Relaxed surfaces of TaTiS4 (P2/m)

Miller indices refer to the conventional cell with roughly a = 5.8 Å, b = 3.4 Å, c = 5.8 Å, beta = 90.1°. A slab's termination, or an adsorbate's site, needn't be the most stable one. Unless it was free, the lattice is the bulk crystal's, which may come from another functional.

A (001) slab (12 S, 3 Ta and 3 Ti atoms), relaxed in r2SCAN+rVV10:
18
Lattice="3.382 0 0 0 5.8709 0 0 0 29.5831" pbc="T T F"
S 1.691 4.882 7.44
S 0 1.972 7.47
Ta 0 0.006 8.924
Ti 1.691 2.941 8.925
S 1.691 1 10.405
S 0 3.911 10.374
S 0 1.982 13.34
S 1.691 4.892 13.309
Ta 0 0.016 14.792
Ti 1.691 2.951 14.792
S 0 3.92 16.243
S 1.691 1.01 16.274
S 0 1.991 19.21
S 1.691 4.902 19.178
Ta 0 0.025 20.659
Ti 1.691 2.961 20.658
S 1.691 1.02 22.143
S 0 3.93 22.113
